Relaxed structures: GaAs0.75P0.25/Al0.1875Ga0.8125As0.8125P0.1875 on GaAs(001)

Each layer is strained to the substrate's lattice, and an alloy is one quasirandom cell.

A superlattice of the two layers (Al5As37Ga43P11), relaxed in r2SCAN:
96
Lattice="7.9917 0 0 0 7.9917 0 0 0 33.373" pbc="T T T"
Ga 0.003 0.031 0.671
Ga 3.993 0.003 0.693
Ga 4.049 3.992 0.711
Ga 7.94 3.967 0.694
As 2 3.997 2.074
P 5.994 3.997 2.073
As 1.998 7.989 2.098
As 5.995 7.99 2.077
Ga 5.991 2.044 3.424
Ga 5.961 5.948 3.449
Ga 2 2.004 3.486
Ga 2.039 5.986 3.513
P 4.023 5.983 4.844
As 4.019 2.006 4.86
As 7.968 2.006 4.859
As 7.972 5.985 4.856
Ga 4.044 4.042 6.23
Ga 4.051 7.944 6.215
Ga 7.942 3.999 6.267
Ga 7.937 7.989 6.257
As 2.005 4.005 7.605
P 5.985 4.004 7.607
As 2.006 7.983 7.605
P 5.985 7.983 7.605
Ga 5.986 1.998 8.923
Ga 5.993 5.993 8.932
Ga 2.005 2.005 9.006
Ga 1.997 5.987 9.021
As 4.02 2.008 10.381
As 7.968 2.006 10.384
As 4.021 5.985 10.383
As 7.965 5.985 10.384
Ga 4.01 0.001 11.767
Ga 4.049 3.996 11.811
Ga 7.938 4.004 11.823
Ga 7.977 7.983 11.782
As 2.007 4.005 13.184
P 5.984 4.006 13.19
As 2.008 7.982 13.167
As 5.983 7.984 13.194
Ga 5.991 2.047 14.533
Ga 1.999 1.99 14.568
Ga 5.942 5.948 14.578
Ga 2.053 6.001 14.611
As 4.007 2 15.959
As 7.979 1.998 15.96
P 4.009 5.992 15.979
As 7.981 5.995 15.955
Al 0.004 4.001 17.35
Ga 3.993 4.029 17.337
Ga 4.051 7.961 17.35
Al 7.937 7.987 17.364
As 1.997 -0.001 18.714
P 5.994 -0.001 18.734
As 5.996 3.998 18.741
As 1.997 3.996 18.762
Ga 6.023 1.953 20.114
Ga 1.998 6.014 20.144
Ga 5.994 6.041 20.098
Ga 1.964 1.977 20.163
As 4.009 1.979 21.521
P 7.974 1.978 21.503
As 4.011 6.012 21.527
As 7.976 6.008 21.528
Ga 7.947 0.047 22.909
Al 7.982 3.944 22.86
Ga 4.004 3.992 22.905
Ga 4.044 0.004 22.953
As 1.992 0.009 24.295
P 6.003 0.009 24.295
As 1.987 3.987 24.295
As 6.004 3.988 24.296
Ga 2 1.989 25.716
Ga 5.992 1.95 25.667
Ga 1.993 6.004 25.704
Ga 5.999 6.042 25.657
As 4.012 1.979 27.103
As 7.975 1.979 27.101
As 4.011 6.013 27.104
As 7.976 6.013 27.1
Al 7.95 0 28.534
Ga 4.009 3.988 28.495
Al 7.977 3.996 28.471
Ga 4.039 0.009 28.554
As 1.988 0.01 29.917
P 6.005 0.01 29.904
As 1.985 3.985 29.879
As 6.006 3.987 29.902
Ga 5.994 6.039 31.246
Ga 1.946 2.01 31.338
Ga 6.043 1.953 31.295
Ga 2 5.981 31.288
As 4.008 1.999 32.672
P 7.978 1.999 32.697
As 4.01 5.992 32.673
As 7.98 5.992 32.672
